Relaxed structures: R-3c Al2O3(01-12) on Pca21 HfO2(110)

3 cells of Al2O3(01-12) on 2 of HfO2(110), with [01-1-1] along [001]; the film is strained by +1.6% and −1.5% in the plane and +0.1% along its normal. The learned potential PET-MAD placed the film on the substrate, for up to three pairs of terminations. DFT then relaxed up to 6 Å on each side of the interface, with the rest of the substrate held and the rest of the film rigid, and the same atoms of each slab alone.

The interface (60 Al, 40 Hf and 170 O atoms), relaxed in r2SCAN+rVV10:
270
Lattice="5.0371 0 0 0 14.4806 0 0 0 48" pbc="T T F"
O 3.401 0.472 6.899
O 1.214 3.314 6.867
O 3.401 7.713 6.899
O 1.214 10.554 6.867
O 3.82 3.242 7.043
O 3.82 10.482 7.043
Hf 4.978 1.577 7.344
Hf 0.032 4.904 7.311
Hf 4.978 8.818 7.344
Hf 0.032 12.144 7.311
O 0.848 6.813 7.39
O 0.848 14.053 7.39
O 3.265 5.319 8.202
O 3.265 12.559 8.202
Hf 2.527 3.36 8.62
Hf 2.541 7.155 8.643
Hf 2.527 10.6 8.62
Hf 2.541 14.396 8.643
O 1.272 1.675 8.969
O 1.272 8.915 8.969
O 3.815 1.631 9.078
O 0.751 4.509 9.071
O 3.815 8.872 9.078
O 0.751 11.749 9.071
O 1.259 6.786 10.444
O 1.259 14.026 10.444
O 3.223 3.944 10.492
O 3.223 11.184 10.492
O 3.778 6.698 10.585
O 3.778 13.939 10.585
Hf 0.021 1.244 10.757
Hf 0.021 8.484 10.757
Hf 5.015 5.037 10.904
Hf 5.015 12.277 10.904
O 0.703 3.073 11.353
O 0.703 10.313 11.353
O 3.213 1.577 11.797
O 3.213 8.817 11.797
Hf 2.522 6.875 12.303
Hf 2.522 14.115 12.303
Hf 2.522 3.377 12.431
Hf 2.522 10.617 12.431
O 1.261 5.201 12.577
O 1.261 12.441 12.577
O 0.694 0.687 12.652
O 3.779 5.086 12.687
O 0.694 7.927 12.652
O 3.779 12.326 12.687
O 3.213 0.195 14.127
O 1.261 3.036 14.092
O 3.213 7.435 14.127
O 1.261 10.276 14.092
O 3.779 2.921 14.203
O 3.779 10.162 14.203
Hf 0.003 4.745 14.348
Hf 0.003 11.985 14.348
Hf 0.003 1.247 14.476
Hf 0.003 8.488 14.476
O 0.694 6.545 14.982
O 0.694 13.785 14.982
O 3.213 5.05 15.414
O 3.213 12.291 15.414
Hf 2.522 3.107 15.921
Hf 2.522 10.348 15.921
Hf 2.522 6.85 16.048
Hf 2.522 14.091 16.048
O 1.261 1.434 16.194
O 1.261 8.674 16.194
O 3.779 1.319 16.304
O 0.694 4.16 16.269
O 3.779 8.559 16.304
O 0.694 11.401 16.269
O 3.213 3.668 17.745
O 1.261 6.509 17.709
O 3.213 10.908 17.745
O 1.261 13.749 17.709
O 3.779 6.394 17.82
O 3.779 13.635 17.82
Hf 0.003 0.978 17.965
Hf 0.003 8.218 17.965
Hf 0.003 4.721 18.093
Hf 0.003 11.961 18.093
O 0.672 2.774 18.576
O 0.711 10.028 18.607
O 3.194 1.245 18.99
O 3.212 8.554 19.042
Hf 2.515 13.81 19.511
Hf 2.535 3.089 19.581
Hf 2.511 6.632 19.594
O 1.297 4.909 19.74
Hf 2.473 10.291 19.713
O 0.756 0.433 19.882
O 3.807 4.83 19.883
O 0.662 7.659 19.947
O 1.258 12.151 19.854
O 3.776 11.939 19.998
O 3.818 2.593 21.169
O 1.282 2.832 21.272
O 3.204 7.179 21.392
O 3.319 14.176 21.375
Hf 0.036 4.46 21.471
O 1.206 9.916 21.456
Hf 0.096 1.034 21.741
O 3.777 9.872 21.674
Hf 0.03 11.673 21.696
Hf 4.981 8.017 21.913
O 0.816 6.181 22.085
O 0.538 13.614 22.23
O 3.392 4.739 22.5
Hf 2.639 2.846 22.902
O 1.713 1.071 22.959
O 1.611 11.824 23.035
Hf 2.477 13.686 23.083
Hf 2.485 10.095 23.221
Hf 2.315 6.188 23.467
O 3.962 11.781 23.531
O 4.183 1.76 23.553
O 1.171 3.994 23.619
O 1.432 8.312 23.624
O 3.981 7.278 23.778
O 3.122 14.292 25.032
O 3.241 4.989 25.104
O 3.255 9.704 25.094
O 0.876 5.867 25.179
O 0.804 10.453 25.167
O 0.714 0.695 25.304
Al 4.115 1.465 25.335
Al 4.185 11.281 25.349
Al 1.446 4.132 25.422
Al 4.223 6.557 25.456
Al 1.51 8.823 25.503
Al 1.505 13.717 25.822
O 2.617 2.574 25.897
O 0.084 3.09 26.09
O 0.09 12.702 26.149
O 2.663 7.444 26.159
O 0.122 7.966 26.248
O 2.622 12.202 26.173
Al 1.205 1.657 26.822
Al 3.724 4.071 26.799
Al 1.295 6.44 26.931
Al 3.745 8.904 26.918
Al 1.25 11.174 26.89
Al 3.754 13.648 26.938
O 1.972 4.729 27.242
O 4.519 5.712 27.248
O 4.402 0.87 27.26
O 2.005 9.566 27.3
O 4.504 10.537 27.276
O 1.996 14.437 27.367
O 3.658 3.278 28.544
O 1.147 2.341 28.553
O 1.178 7.159 28.615
O 3.685 8.108 28.612
O 1.165 11.993 28.59
O 3.683 12.925 28.616
Al 4.401 1.612 28.936
Al 1.908 4.003 28.942
Al 4.425 6.426 28.948
Al 1.912 8.834 28.983
Al 4.43 11.252 28.962
Al 1.901 13.662 29.014
O 0.487 0.135 29.675
O 3.013 0.661 29.7
O 0.495 4.948 29.664
O 3.013 5.481 29.663
O 0.499 9.783 29.679
O 3.017 10.316 29.684
Al 1.603 1.602 30.38
Al 4.121 4.01 30.378
Al 1.603 6.429 30.38
Al 4.121 8.836 30.378
Al 1.603 11.256 30.38
Al 4.121 13.663 30.378
O 4.863 2.333 30.733
O 2.345 3.278 30.731
O 4.863 7.16 30.733
O 2.345 8.105 30.731
O 4.863 11.987 30.733
O 2.345 12.932 30.731
O 1.515 0.864 32.081
O 4.032 4.748 32.08
O 1.515 5.691 32.081
O 4.032 9.575 32.08
O 1.515 10.518 32.081
O 4.032 14.401 32.08
Al 4.776 1.596 32.434
Al 2.26 4.015 32.434
Al 4.776 6.423 32.434
Al 2.26 8.841 32.434
Al 4.776 11.25 32.434
Al 2.26 13.668 32.434
O 3.364 2.539 33.144
O 0.843 3.072 33.144
O 3.364 7.365 33.144
O 0.843 7.899 33.144
O 3.364 12.192 33.144
O 0.843 12.726 33.144
Al 1.95 1.596 33.855
Al 4.468 4.015 33.856
Al 1.95 6.423 33.855
Al 4.468 8.842 33.856
Al 1.95 11.25 33.855
Al 4.468 13.669 33.856
O 0.174 0.865 34.208
O 2.692 4.746 34.209
O 0.174 5.691 34.208
O 2.692 9.573 34.209
O 0.174 10.518 34.208
O 2.692 14.4 34.209
O 1.86 2.334 35.557
O 4.381 3.277 35.557
O 1.86 7.161 35.557
O 4.381 8.104 35.557
O 1.86 11.988 35.557
O 4.381 12.931 35.557
Al 0.088 1.601 35.91
Al 2.605 4.01 35.911
Al 0.088 6.428 35.91
Al 2.605 8.836 35.911
Al 0.088 11.255 35.91
Al 2.605 13.663 35.911
O 1.192 0.125 36.621
O 3.709 0.659 36.62
O 1.192 4.952 36.621
O 3.709 5.486 36.62
O 1.192 9.779 36.621
O 3.709 10.313 36.62
Al 2.298 1.602 37.329
Al 4.816 4.009 37.328
Al 2.298 6.429 37.329
Al 4.816 8.836 37.328
Al 2.298 11.256 37.329
Al 4.816 13.663 37.328
O 0.523 2.34 37.713
O 3.042 3.271 37.713
O 0.523 7.167 37.713
O 3.042 8.098 37.713
O 0.523 11.994 37.713
O 3.042 12.925 37.713
O 2.248 0.86 38.989
O 4.764 4.751 38.989
O 2.248 5.687 38.989
O 4.764 9.578 38.989
O 2.248 10.514 38.989
O 4.764 14.405 38.989
Al 0.443 1.613 39.44
Al 2.961 3.998 39.44
Al 0.443 6.44 39.44
Al 2.961 8.825 39.44
Al 0.443 11.267 39.44
Al 2.961 13.652 39.44
O 4.07 2.545 40.219
O 1.552 3.064 40.219
O 4.07 7.372 40.219
O 1.552 7.891 40.219
O 4.07 12.199 40.219
O 1.552 12.718 40.219
Al 2.64 1.456 40.718
Al 0.12 4.153 40.717
Al 2.64 6.283 40.718
Al 0.12 8.98 40.717
Al 2.64 11.11 40.718
Al 0.12 13.807 40.717
O 0.986 0.824 41.124
O 3.504 4.785 41.124
O 0.986 5.651 41.124
O 3.504 9.611 41.124
O 0.986 10.478 41.124
O 3.504 14.438 41.124

The strained slab of R-3c Al2O3(01-12) alone (60 Al and 90 O atoms), relaxed in r2SCAN+rVV10:
150
Lattice="5.0371 0 0 0 14.4806 0 0 0 30.24" pbc="T T F"
O 0.699 0.833 7.147
O 3.217 4.793 7.146
O 0.699 5.659 7.146
O 3.217 9.62 7.147
O 0.699 10.486 7.147
O 3.217 14.447 7.147
Al 4.08 1.466 7.549
Al 1.562 4.16 7.549
Al 4.08 6.293 7.549
Al 1.562 8.987 7.549
Al 4.08 11.12 7.549
Al 1.562 13.813 7.549
O 2.648 2.554 8.054
O 0.13 3.072 8.054
O 2.648 7.381 8.054
O 0.13 7.899 8.054
O 2.648 12.208 8.055
O 0.13 12.726 8.054
Al 1.236 1.619 8.826
Al 3.755 4.007 8.826
Al 1.236 6.446 8.826
Al 3.755 8.834 8.826
Al 1.236 11.273 8.827
Al 3.755 13.661 8.826
O 4.469 0.868 9.28
O 1.951 4.757 9.279
O 4.469 5.696 9.279
O 1.951 9.584 9.279
O 4.469 10.522 9.279
O 1.95 14.411 9.279
O 1.157 2.347 10.55
O 3.676 3.28 10.549
O 1.157 7.174 10.55
O 3.675 8.106 10.549
O 1.157 12.001 10.55
O 3.676 12.933 10.549
Al 4.419 1.61 10.943
Al 1.901 4.016 10.943
Al 4.419 6.437 10.943
Al 1.9 8.843 10.943
Al 4.419 11.264 10.943
Al 1.9 13.67 10.943
O 0.49 0.135 11.656
O 3.009 0.665 11.656
O 0.491 4.962 11.656
O 3.009 5.492 11.655
O 0.49 9.789 11.656
O 3.009 10.318 11.655
Al 1.598 1.609 12.349
Al 4.117 4.017 12.348
Al 1.598 6.436 12.349
Al 4.117 8.844 12.348
Al 1.598 11.263 12.349
Al 4.117 13.671 12.348
O 4.859 2.34 12.702
O 2.341 3.286 12.701
O 4.859 7.167 12.702
O 2.341 8.113 12.701
O 4.859 11.994 12.702
O 2.341 12.939 12.701
O 1.511 0.871 14.05
O 4.028 4.755 14.049
O 1.511 5.698 14.05
O 4.028 9.582 14.049
O 1.511 10.525 14.05
O 4.028 14.409 14.049
Al 4.772 1.604 14.403
Al 2.256 4.022 14.403
Al 4.772 6.431 14.403
Al 2.256 8.849 14.403
Al 4.772 11.257 14.403
Al 2.256 13.676 14.403
O 3.36 2.546 15.113
O 0.839 3.08 15.113
O 3.36 7.373 15.113
O 0.839 7.907 15.113
O 3.36 12.2 15.113
O 0.839 12.734 15.113
Al 1.946 1.604 15.824
Al 4.464 4.023 15.825
Al 1.946 6.431 15.824
Al 4.464 8.85 15.825
Al 1.946 11.258 15.824
Al 4.464 13.677 15.825
O 0.17 0.872 16.177
O 2.687 4.754 16.178
O 0.17 5.699 16.177
O 2.687 9.581 16.178
O 0.17 10.526 16.177
O 2.687 14.408 16.178
O 1.856 2.342 17.526
O 4.377 3.285 17.526
O 1.856 7.169 17.526
O 4.377 8.112 17.526
O 1.856 11.996 17.526
O 4.377 12.938 17.526
Al 0.084 1.609 17.879
Al 2.601 4.017 17.88
Al 0.084 6.436 17.879
Al 2.601 8.844 17.88
Al 0.084 11.262 17.879
Al 2.601 13.671 17.88
O 1.188 0.133 18.59
O 3.705 0.667 18.589
O 1.188 4.96 18.59
O 3.705 5.493 18.589
O 1.188 9.786 18.59
O 3.705 10.32 18.589
Al 2.293 1.61 19.298
Al 4.812 4.017 19.298
Al 2.293 6.437 19.298
Al 4.812 8.844 19.298
Al 2.293 11.264 19.298
Al 4.812 13.671 19.298
O 0.519 2.348 19.682
O 3.038 3.279 19.682
O 0.519 7.174 19.682
O 3.038 8.106 19.682
O 0.519 12.001 19.682
O 3.038 12.933 19.682
O 2.244 0.867 20.958
O 4.76 4.759 20.958
O 2.244 5.694 20.958
O 4.76 9.586 20.958
O 2.244 10.521 20.958
O 4.76 14.413 20.958
Al 0.439 1.62 21.409
Al 2.957 4.006 21.409
Al 0.439 6.447 21.409
Al 2.957 8.832 21.409
Al 0.439 11.274 21.409
Al 2.957 13.659 21.409
O 4.066 2.553 22.188
O 1.548 3.071 22.188
O 4.066 7.38 22.188
O 1.548 7.898 22.188
O 4.066 12.206 22.188
O 1.548 12.725 22.188
Al 2.635 1.464 22.687
Al 0.116 4.16 22.686
Al 2.635 6.291 22.687
Al 0.116 8.987 22.686
Al 2.635 11.118 22.687
Al 0.116 13.814 22.686
O 0.982 0.832 23.093
O 3.5 4.792 23.093
O 0.982 5.659 23.093
O 3.5 9.619 23.093
O 0.982 10.486 23.093
O 3.5 14.446 23.093

The interface (60 Al, 40 Hf and 170 O atoms), relaxed in r2SCAN+rVV10:
270
Lattice="5.0371 0 0 0 14.4806 0 0 0 50.4" pbc="T T F"
O 2.795 5.448 7.643
O 2.795 12.689 7.643
Hf 2.341 3.586 8.409
Hf 2.341 10.826 8.409
O 1.345 1.646 8.53
O 3.802 1.599 8.527
O 3.802 8.839 8.527
O 1.345 8.886 8.53
Hf 2.594 7.216 8.576
Hf 2.594 14.456 8.576
O 0.573 4.338 8.688
O 0.573 11.579 8.688
O 1.236 6.777 10.03
O 1.236 14.017 10.03
O 3.14 4.017 10.114
O 3.14 11.258 10.114
Hf 0.006 1.331 10.152
O 3.785 6.713 10.184
Hf 0.006 8.572 10.152
O 3.785 13.953 10.184
Hf 0.004 5.002 10.47
Hf 0.004 12.242 10.47
O 0.665 3.06 10.991
O 0.665 10.3 10.991
O 3.188 1.602 11.346
O 3.188 8.843 11.346
Hf 2.492 6.926 11.928
Hf 2.492 14.167 11.928
Hf 2.506 3.368 12.059
Hf 2.506 10.608 12.059
O 0.689 0.696 12.236
O 1.266 5.207 12.182
O 0.689 7.936 12.236
O 1.266 12.447 12.182
O 3.778 5.075 12.284
O 3.778 12.315 12.284
O 3.213 0.195 13.732
O 1.261 3.036 13.697
O 3.213 7.435 13.732
O 1.261 10.276 13.697
O 3.779 2.921 13.807
O 3.779 10.162 13.807
Hf 0.003 4.745 13.953
Hf 0.003 11.985 13.953
Hf 0.003 1.247 14.081
Hf 0.003 8.488 14.081
O 0.694 6.545 14.587
O 0.694 13.785 14.587
O 3.213 5.05 15.019
O 3.213 12.291 15.019
Hf 2.522 3.107 15.525
Hf 2.522 10.348 15.525
Hf 2.522 6.85 15.653
Hf 2.522 14.091 15.653
O 1.261 1.434 15.799
O 1.261 8.674 15.799
O 3.779 1.319 15.909
O 0.694 4.16 15.873
O 3.779 8.559 15.909
O 0.694 11.401 15.873
O 3.213 3.668 17.349
O 1.261 6.509 17.314
O 3.213 10.908 17.349
O 1.261 13.749 17.314
O 3.779 6.394 17.424
O 3.779 13.635 17.424
Hf 0.003 0.978 17.57
Hf 0.003 8.218 17.57
Hf 0.003 4.721 17.698
Hf 0.003 11.961 17.698
O 0.694 2.778 18.204
O 0.694 10.018 18.204
O 3.213 1.283 18.636
O 3.213 8.523 18.636
Hf 2.522 6.581 19.142
Hf 2.522 13.821 19.142
Hf 2.522 3.083 19.27
Hf 2.522 10.323 19.27
O 1.261 4.907 19.416
O 1.261 12.147 19.416
O 0.694 0.393 19.491
O 3.779 4.792 19.526
O 0.694 7.634 19.491
O 3.779 12.032 19.526
O 3.213 7.06 20.924
O 1.227 2.743 20.962
O 3.827 9.878 21
O 1.308 10.119 20.999
O 3.224 14.325 21.011
Hf 0.05 11.741 21.134
O 3.704 2.656 21.155
Hf 5.004 4.433 21.197
Hf 4.976 8.152 21.231
Hf 4.966 0.928 21.34
O 0.747 6.216 21.702
O 0.741 13.503 21.868
O 3.42 11.995 22.237
O 3.376 4.876 22.575
O 1.221 8.467 22.848
Hf 2.699 10.067 22.813
Hf 2.349 2.823 22.926
Hf 2.333 6.582 22.98
O 3.706 8.147 22.972
O 1.127 1.117 23.148
O 0.541 3.798 23.11
Hf 2.491 13.56 23.093
O 3.578 0.929 23.288
O 1.365 11.549 23.395
O 4.175 10.246 24.169
O 0.862 6.311 24.316
Hf 5.016 8.175 24.524
O 4.024 13.092 24.643
O 2.619 3.781 24.656
Hf 4.465 4.576 24.674
Hf 4.931 0.594 24.755
O 3.594 6.803 25.091
Hf 0.429 11.556 25.119
O 1.415 9.378 25.242
O 1.412 13.656 25.186
O 4.677 2.569 25.388
O 4.668 5.11 26.717
O 4.562 10.363 26.737
O 4.697 0.474 26.804
O 2.204 1.346 26.784
O 1.989 11.19 26.804
O 2.029 6.059 26.903
Al 3.681 6.734 26.935
Al 3.884 2.156 27.029
Al 1.353 9.448 27.024
Al 1.433 14.236 27.039
Al 1.334 4.514 27.305
Al 3.647 11.78 27.337
O 0.148 7.912 27.506
O 2.706 8.41 27.683
O 0.167 12.723 27.716
O 2.795 3.559 27.788
O 2.751 13.282 27.836
O 0.285 3.039 27.886
Al 1.587 6.937 28.443
Al 4.125 9.303 28.44
Al 1.695 2.035 28.504
Al 4.194 14.246 28.518
Al 4.157 4.504 28.571
Al 1.487 11.754 28.56
O 0.919 0.389 28.911
O 3.448 1.38 28.933
O 3.455 6.197 28.872
O 0.838 10.041 28.851
O 3.337 10.984 28.933
O 0.861 5.256 28.959
O 1.712 2.82 30.232
O 1.692 7.662 30.168
O 4.217 8.583 30.173
O 1.672 12.474 30.229
O 4.22 13.411 30.21
O 4.214 3.773 30.257
Al 3.478 2.097 30.602
Al 0.959 4.489 30.615
Al 3.475 6.911 30.555
Al 0.939 9.315 30.566
Al 3.459 11.748 30.6
Al 0.955 14.165 30.599
O 2.365 0.61 31.313
O 4.885 1.141 31.311
O 2.364 5.455 31.297
O 4.879 5.982 31.316
O 2.351 10.264 31.296
O 4.876 10.794 31.287
Al 1.253 2.09 32.005
Al 3.771 4.498 32.003
Al 1.253 6.917 32.005
Al 3.771 9.325 32.003
Al 1.253 11.744 32.005
Al 3.771 14.152 32.003
O 3.03 2.822 32.358
O 0.51 3.767 32.356
O 3.03 7.648 32.358
O 0.51 8.594 32.356
O 3.03 12.475 32.358
O 0.51 13.42 32.356
O 3.861 0.409 33.705
O 1.34 1.352 33.705
O 3.861 5.236 33.705
O 1.34 6.179 33.705
O 3.861 10.063 33.705
O 1.34 11.006 33.705
Al 3.116 2.085 34.059
Al 0.596 4.503 34.058
Al 3.116 6.912 34.059
Al 0.596 9.33 34.058
Al 3.116 11.739 34.059
Al 0.596 14.157 34.058
O 4.529 3.027 34.769
O 2.012 3.561 34.768
O 4.529 7.854 34.769
O 2.012 8.388 34.768
O 4.529 12.681 34.769
O 2.012 13.215 34.768
Al 0.906 2.085 35.48
Al 3.424 4.504 35.481
Al 0.906 6.912 35.48
Al 3.424 9.331 35.481
Al 0.906 11.739 35.48
Al 3.424 14.158 35.481
O 0.164 0.408 35.834
O 2.682 1.353 35.833
O 0.164 5.235 35.834
O 2.682 6.18 35.833
O 0.164 10.062 35.834
O 2.682 11.007 35.833
O 0.995 2.823 37.182
O 3.511 3.766 37.182
O 0.995 7.65 37.182
O 3.511 8.593 37.182
O 0.995 12.477 37.182
O 3.511 13.42 37.182
Al 2.767 2.09 37.535
Al 0.251 4.498 37.535
Al 2.767 6.917 37.535
Al 0.251 9.325 37.535
Al 2.767 11.744 37.535
Al 0.251 14.152 37.535
O 1.663 0.614 38.246
O 4.183 1.148 38.245
O 1.663 5.441 38.246
O 4.183 5.975 38.245
O 1.663 10.268 38.246
O 4.183 10.801 38.245
Al 0.558 2.091 38.954
Al 3.076 4.498 38.953
Al 0.558 6.918 38.954
Al 3.076 9.325 38.953
Al 0.558 11.745 38.954
Al 3.076 14.152 38.953
O 2.332 2.829 39.338
O 4.851 3.76 39.337
O 2.332 7.655 39.338
O 4.851 8.587 39.337
O 2.332 12.482 39.338
O 4.851 13.414 39.337
O 3.129 0.413 40.613
O 0.608 1.349 40.614
O 3.129 5.24 40.613
O 0.608 6.175 40.614
O 3.129 10.067 40.613
O 0.608 11.002 40.614
Al 2.412 2.102 41.065
Al 4.931 4.487 41.065
Al 2.412 6.928 41.065
Al 4.931 9.313 41.065
Al 2.412 11.755 41.065
Al 4.931 14.14 41.065
O 3.822 3.034 41.843
O 1.303 3.553 41.843
O 3.822 7.861 41.843
O 1.303 8.38 41.843
O 3.822 12.688 41.843
O 1.303 13.206 41.843
Al 0.216 1.945 42.343
Al 2.736 4.642 42.342
Al 0.216 6.772 42.343
Al 2.736 9.468 42.342
Al 0.216 11.599 42.343
Al 2.736 14.295 42.342
O 4.388 0.446 42.749
O 1.869 1.313 42.748
O 4.388 5.273 42.749
O 1.869 6.14 42.748
O 4.388 10.1 42.749
O 1.869 10.966 42.748
